Relaxed crystal structures

Rb2NaMoCl6 (Fm-3m), relaxed in r2SCAN+U+rVV10:
{"group": "Fm-3m", "cell": {"a": 10.241}, "sites": [["Rb", "8c", 0.25, 0.25, 0.25], ["Na", "4a", 0, 0, 0], ["Mo", "4b", 0.5, 0.5, 0.5], ["Cl", "24e", 0.26, 0, 0]]}

Na3MoCl6 (P-31c), relaxed in r2SCAN+U+rVV10:
{"group": "P-31c", "cell": {"a": 6.79, "c": 12.215}, "sites": [["Na", "2a", 0, 0, 0.25], ["Na", "4f", "1/3", "2/3", 0.5377], ["Mo", "2c", "1/3", "2/3", 0.25], ["Cl", "12i", 0.0464, 0.3658, 0.1298]]}

K3MoCl6 (P21/c), relaxed in r2SCAN+U+rVV10:
{"group": "P2_1/c", "cell": {"a": 12.629, "b": 7.528, "c": 11.953, "beta": 108.36}, "sites": [["K", "4e", 0.0947, 0.0549, 0.355], ["K", "4e", 0.317, 0.5681, 0.2644], ["K", "4e", 0.3181, 0.0706, 0.1143], ["Mo", "2a", 0, 0, 0], ["Mo", "2d", 0.5, 0, 0.5], ["Cl", "4e", 0.0947, 0.2244, 0.5999], ["Cl", "4e", 0.1215, 0.0022, 0.8752], ["Cl", "4e", 0.1317, 0.6818, 0.6524], ["Cl", "4e", 0.3473, 0.7021, 0.0057], ["Cl", "4e", 0.3507, 0.2094, 0.3931], ["Cl", "4e", 0.5004, 0.1357, 0.6895]]}

CsMo3Cl7 (P-31c), relaxed in r2SCAN+U+rVV10:
{"group": "P-31c", "cell": {"a": 9.776, "c": 14.129}, "sites": [["Cs", "2b", 0, 0, 0], ["Cs", "2c", "1/3", "2/3", 0.25], ["Mo", "12i", 0.179, 0.5135, 0.6751], ["Cl", "4f", "1/3", "2/3", 0.5351], ["Cl", "12i", 0.0368, 0.3478, 0.0834], ["Cl", "12i", 0.0398, 0.3686, 0.8236]]}

CsMo3Cl7 (P-31c), relaxed in r2SCAN+rVV10:
{"group": "P-31c", "cell": {"a": 9.766, "c": 14.093}, "sites": [["Cs", "2b", 0, 0, 0], ["Cs", "2c", "1/3", "2/3", 0.25], ["Mo", "12i", 0.179, 0.5136, 0.675], ["Cl", "4f", "1/3", "2/3", 0.536], ["Cl", "12i", 0.039, 0.3487, 0.0836], ["Cl", "12i", 0.0416, 0.3702, 0.8234]]}

Rb3Mo2Cl9 (P63/mmc), relaxed in r2SCAN+U+rVV10:
{"group": "P6_3/mmc", "cell": {"a": 7.033, "c": 17.808}, "sites": [["Rb", "2b", 0, 0, 0.25], ["Rb", "4f", "1/3", "2/3", 0.0692], ["Mo", "4f", "1/3", "2/3", 0.6617], ["Cl", "6h", 0.5024, 1.0048, 0.25], ["Cl", "12k", 0.1689, 0.3378, 0.5875]]}

MoCl5 (C2/m), relaxed in r2SCAN+U+rVV10:
{"group": "C2/m", "cell": {"a": 17.14, "b": 17.638, "c": 5.999, "beta": 96.09}, "sites": [["Mo", "4g", 0, 0.1081, 0], ["Mo", "8j", 0.1665, 0.3919, 0.5639], ["Cl", "4i", 0.0792, 0, 0.8593], ["Cl", "4i", 0.2558, 0, 0.2436], ["Cl", "4i", 0.4113, 0, 0.6286], ["Cl", "8j", 0.0779, 0.0946, 0.327], ["Cl", "8j", 0.0797, 0.1951, 0.8612], ["Cl", "8j", 0.0864, 0.4052, 0.8386], ["Cl", "8j", 0.0886, 0.3048, 0.3709], ["Cl", "8j", 0.245, 0.3051, 0.7562], ["Cl", "8j", 0.2468, 0.4055, 0.2897]]}
